Relaxed structures: Fm-3m PaN(100) on I4/mmm Pt2Si(101)

6 cells of PaN(100) on 5 of Pt2Si(101), with [01-1] along [1-3-1]; the film is strained by +0.2% and −4.0% in the plane and +1.9% along its normal. The learned potential PET-MAD placed the film on the substrate, for up to three pairs of terminations. DFT then relaxed up to 6 Å on each side of the interface, with the rest of the substrate held and the rest of the film rigid, and the same atoms of each slab alone.

The interface (30 N, 30 Pa, 40 Pt and 20 Si atoms), relaxed in r2SCAN+rVV10:
120
Lattice="5.9068 3.5694 0 -7.8758 7.1388 0 0 0 38.4" pbc="T T F"
Pt 1.966 1.586 7.37
Pt -3.941 5.156 7.37
Pt -0.003 5.156 7.37
Pt 3.935 5.156 7.37
Pt -1.972 8.725 7.37
Si -0.001 0.376 7.849
Si -1.97 3.946 7.849
Si 1.967 3.946 7.849
Si -3.939 7.515 7.849
Si -0.002 7.515 7.849
Pt -0.002 2.788 8.809
Pt 3.936 2.788 8.809
Pt -5.909 6.358 8.809
Pt -1.971 6.358 8.809
Pt 1.967 6.358 8.809
Pt -0.001 0.418 10.385
Pt -1.97 3.987 10.385
Pt 1.968 3.987 10.385
Pt -3.939 7.556 10.385
Pt -0.001 7.556 10.385
Si -0.001 2.768 11.218
Si 3.937 2.768 11.218
Si -5.907 6.337 11.218
Si -1.97 6.337 11.218
Si 1.968 6.337 11.218
Pt 1.969 1.553 12.023
Pt -3.938 5.122 12.023
Pt 0 5.122 12.023
Pt 3.938 5.122 12.023
Pt -1.969 8.691 12.023
Pt 0 2.639 13.665
Pt 3.938 2.639 13.665
Pt -5.907 6.208 13.665
Pt -1.969 6.208 13.665
Pt 1.969 6.208 13.665
Si 1.969 1.426 14.479
Si -3.936 4.995 14.478
Si 0.002 4.988 14.478
Si 3.93 4.99 14.481
Si -1.972 8.555 14.473
Pt -0.007 0.205 15.295
Pt -1.971 3.772 15.307
Pt 1.967 3.776 15.333
Pt -3.942 7.345 15.321
Pt 0.002 7.351 15.299
Pt 1.958 1.384 16.89
Pt -3.925 4.962 16.89
Pt -0.012 4.994 16.885
Pt 3.954 4.979 16.899
Pt -1.963 8.556 16.88
Si -0.002 0.237 17.809
Si -1.961 3.811 17.833
Si -3.934 7.356 17.85
Si -0.009 7.378 17.81
Si 1.973 3.808 17.86
Pt 0.02 2.611 18.422
Pt 3.947 2.578 18.393
Pt -5.906 6.171 18.416
Pt -1.954 6.167 18.437
Pt 1.969 6.181 18.401
Pa 1.718 1.432 20.664
Pa 0.037 4.518 20.719
Pa -4.456 5.532 20.789
Pa -1.623 7.549 20.868
Pa 4.641 3.279 20.989
Pa 3.064 6.116 20.955
N -0.535 2.006 21.249
N 2.226 3.801 21.163
N 0.6 6.853 21.223
N -3.96 7.869 21.191
N -2.212 4.901 21.259
N -6.827 6.279 21.253
N 0.05 4.424 23.35
N 1.696 1.445 23.355
N -4.54 5.611 23.366
N -1.592 7.389 23.419
Pa -0.59 2.038 23.519
N -2.914 2.642 23.462
N 4.635 3.223 23.498
Pa 2.326 3.819 23.5
Pa -2.238 5.008 23.515
Pa -6.834 6.215 23.52
Pa 0.696 6.806 23.509
Pa -3.9 7.983 23.499
Pa 1.691 1.445 25.99
N -0.605 2.041 25.991
Pa -2.903 2.635 25.99
Pa 4.644 3.23 25.99
N 2.348 3.826 25.991
Pa 0.05 4.42 25.99
N -2.246 5.015 25.991
Pa -4.544 5.61 25.99
N -6.84 6.205 25.991
N 0.707 6.8 25.991
Pa -1.591 7.394 25.99
N -3.887 7.99 25.991
Pa -0.605 2.039 28.479
Pa 2.348 3.824 28.479
Pa -2.246 5.013 28.479
Pa -6.84 6.203 28.479
Pa 0.707 6.798 28.479
Pa -3.887 7.988 28.479
N 1.688 1.451 28.58
N -2.906 2.64 28.58
N 4.641 3.235 28.58
N 0.047 4.425 28.58
N -4.547 5.615 28.58
N -1.594 7.399 28.58
Pa 1.69 1.447 30.915
Pa -2.904 2.637 30.915
Pa 4.644 3.232 30.915
Pa 0.049 4.422 30.915
Pa -4.545 5.611 30.915
Pa -1.591 7.396 30.915
N -0.619 2.049 30.974
N 2.334 3.834 30.974
N -2.26 5.024 30.974
N -6.854 6.213 30.974
N 0.694 6.808 30.974
N -3.901 7.998 30.974

The strained slab of Fm-3m PaN(100) alone (30 N and 30 Pa atoms), relaxed in r2SCAN+rVV10:
60
Lattice="5.9068 3.5694 0 -7.8758 7.1388 0 0 0 23.04" pbc="T T F"
N -0.892 1.874 6.502
N 2.061 3.659 6.502
N -2.533 4.849 6.502
N 0.421 6.633 6.502
N -4.174 7.823 6.502
N -1.22 9.608 6.502
Pa 1.406 1.279 6.575
Pa 4.359 3.064 6.575
Pa -0.234 4.254 6.575
Pa -4.829 5.444 6.575
Pa 2.719 6.038 6.575
Pa -1.875 7.228 6.575
N 1.407 1.279 9.012
Pa -0.89 1.874 9.035
N 4.36 3.063 9.012
Pa 2.063 3.658 9.035
N -0.234 4.253 9.012
Pa -2.531 4.848 9.035
N -4.828 5.443 9.012
N 2.72 6.038 9.012
Pa 0.423 6.633 9.035
N -1.875 7.228 9.012
Pa -4.172 7.823 9.035
Pa -1.218 9.607 9.035
Pa 1.408 1.279 11.517
N -0.889 1.874 11.518
Pa 4.361 3.063 11.517
N 2.065 3.659 11.518
Pa -0.233 4.253 11.517
N -2.529 4.848 11.518
Pa -4.827 5.443 11.517
Pa 2.72 6.038 11.517
N 0.424 6.633 11.518
Pa -1.874 7.228 11.517
N -4.17 7.823 11.518
N -1.217 9.608 11.518
Pa -0.889 1.872 14.007
Pa 2.065 3.657 14.007
Pa -2.529 4.846 14.007
Pa 0.424 6.631 14.007
Pa -4.17 7.821 14.007
Pa -1.217 9.606 14.007
N 1.405 1.284 14.107
N 4.358 3.069 14.107
N -0.236 4.258 14.107
N -4.83 5.448 14.107
N 2.717 6.043 14.107
N -1.877 7.233 14.107
Pa 1.407 1.28 16.442
Pa 4.36 3.065 16.442
Pa -0.234 4.255 16.442
Pa -4.828 5.445 16.442
Pa 2.72 6.04 16.442
Pa -1.875 7.229 16.442
N -0.902 1.882 16.501
N 2.051 3.667 16.501
N -2.543 4.857 16.501
N 0.41 6.641 16.501
N -4.184 7.831 16.501
N -1.23 9.616 16.501
